Relaxed structures: I41/amd TiO2(112) on Pnnm FeP2(101)

1 cell of TiO2(112) on 1 of FeP2(101), with [11-1] along [10-1]; the film is strained by +4.9% and +3.0% in the plane and −4.3% along its normal. The learned potential PET-MAD placed the film on the substrate, for up to three pairs of terminations. DFT then relaxed up to 6 Å on each side of the interface, with the rest of the substrate held and the rest of the film rigid, and the same atoms of each slab alone.

The interface (20 Fe, 32 O, 40 P and 16 Ti atoms), relaxed in r2SCAN+rVV10:
108
Lattice="5.6158 0 0 0 5.6211 0 0 0 53.76" pbc="T T F"
P 2.589 4.847 6.548
P 5.399 3.595 6.55
Fe 3.391 2.865 6.895
Fe 0.584 5.574 6.892
P 4.145 0.76 7.033
P 1.336 2.056 7.033
P 4.111 3.536 8.79
P 1.305 4.899 8.787
Fe 4.841 0.008 9.198
Fe 2.03 2.805 9.197
P 2.793 0.748 9.577
P 5.598 2.064 9.577
P 2.808 3.545 11.135
P 0 4.886 11.135
Fe 3.544 0 11.541
Fe 0.736 2.811 11.541
P 1.471 0.735 11.946
P 4.279 2.076 11.946
P 1.499 3.545 13.509
P 4.307 4.886 13.509
Fe 2.235 0 13.915
Fe 5.043 2.811 13.915
P 0.163 0.735 14.32
P 2.971 2.076 14.32
P 0.191 3.545 15.883
P 2.999 4.886 15.883
Fe 0.927 0 16.289
Fe 3.735 2.811 16.289
P 4.47 0.735 16.694
P 1.662 2.076 16.694
P 4.498 3.545 18.257
P 1.69 4.886 18.257
Fe 5.234 0 18.663
Fe 2.426 2.811 18.663
P 3.162 0.735 19.068
P 0.354 2.076 19.068
P 3.19 3.545 20.631
P 0.382 4.886 20.631
Fe 3.925 0 21.037
Fe 1.117 2.811 21.037
P 1.853 0.735 21.442
P 4.661 2.076 21.442
P 1.881 3.545 23.005
P 4.689 4.886 23.005
Fe 2.617 0 23.411
Fe 5.425 2.811 23.411
P 0.551 0.745 23.797
P 3.348 2.073 23.823
P 0.55 3.557 25.392
P 3.364 4.869 25.369
Fe 1.274 0.016 25.785
Fe 4.11 2.803 25.77
P 4.84 0.733 26.183
P 2.013 2.096 26.242
P 2.094 4.909 27.687
P 4.933 3.477 27.751
Fe 2.87 2.804 28.129
Fe 0.005 5.572 28.203
P 3.6 0.791 28.394
P 0.709 2.085 28.744
O 3.175 3.548 29.954
O 0.344 4.861 29.983
Ti 1.499 3.502 30.781
Ti 4.354 4.723 30.938
O 2.436 4.931 31.775
O 5.24 3.473 31.867
O 4.47 0.704 32.019
O 1.652 2.036 32.021
Ti 2.707 0.677 32.995
Ti 5.528 1.98 33.078
O 0.933 0.598 33.929
O 3.768 2.103 33.933
O 0.242 3.38 34.401
O 3.028 4.924 34.374
Ti 4.062 3.49 35.267
Ti 1.255 4.821 35.267
O 2.299 3.4 36.178
O 5.104 4.906 36.175
O 1.562 0.588 36.595
O 4.369 2.091 36.593
Ti 5.412 0.679 37.499
Ti 2.605 2.01 37.499
O 3.649 0.59 38.41
O 0.838 2.096 38.407
O 2.912 3.399 38.828
O 0.103 4.902 38.825
Ti 1.146 3.49 39.732
Ti 3.954 4.821 39.731
O 4.999 3.4 40.642
O 2.188 4.906 40.639
O 4.262 0.588 41.06
O 1.453 2.091 41.058
Ti 2.496 0.679 41.964
Ti 5.304 2.01 41.964
O 0.741 0.556 42.848
O 3.548 2.123 42.85
O 0.039 3.397 43.276
O 2.846 4.903 43.271
Ti 3.864 3.591 44.18
Ti 1.058 4.717 44.175
O 2.163 3.408 45.157
O 4.969 4.898 45.155
O 1.488 0.52 45.405
O 4.295 2.163 45.408
Ti 5.166 0.924 46.339
Ti 2.36 1.754 46.342
O 3.63 0.741 47.3
O 0.827 1.924 47.308

The strained slab of I41/amd TiO2(112) alone (32 O and 16 Ti atoms), relaxed in r2SCAN+rVV10:
48
Lattice="5.6158 0 0 0 5.6211 0 0 0 30.72" pbc="T T F"
O 2.992 3.653 6.659
O 0.184 4.784 6.658
Ti 1.455 3.785 7.618
Ti 4.263 4.653 7.618
O 5.108 3.423 8.581
O 2.3 5.014 8.582
O 4.433 0.68 8.798
O 1.626 2.137 8.798
Ti 2.748 0.827 9.79
Ti 5.555 1.993 9.794
O 0.944 0.663 10.7
O 3.752 2.154 10.699
O 0.243 3.441 11.119
O 3.05 4.995 11.118
Ti 4.095 3.556 12.011
Ti 1.288 4.887 12.011
O 2.332 3.466 12.921
O 5.137 4.972 12.919
O 1.595 0.654 13.339
O 4.402 2.158 13.337
Ti 5.445 0.745 14.243
Ti 2.638 2.076 14.243
O 3.682 0.656 15.154
O 0.871 2.162 15.151
O 2.945 3.465 15.572
O 0.136 4.968 15.569
Ti 1.179 3.556 16.476
Ti 3.988 4.887 16.475
O 5.032 3.466 17.386
O 2.221 4.972 17.383
O 4.295 0.654 17.804
O 1.486 2.158 17.802
Ti 2.529 0.745 18.708
Ti 5.338 2.076 18.707
O 0.775 0.622 19.592
O 3.581 2.189 19.594
O 0.072 3.463 20.019
O 2.879 4.969 20.015
Ti 3.897 3.657 20.924
Ti 1.091 4.783 20.919
O 2.196 3.474 21.901
O 5.002 4.964 21.899
O 1.521 0.587 22.148
O 4.328 2.229 22.152
Ti 5.199 0.99 23.083
Ti 2.393 1.82 23.086
O 3.663 0.807 24.044
O 0.86 1.99 24.052
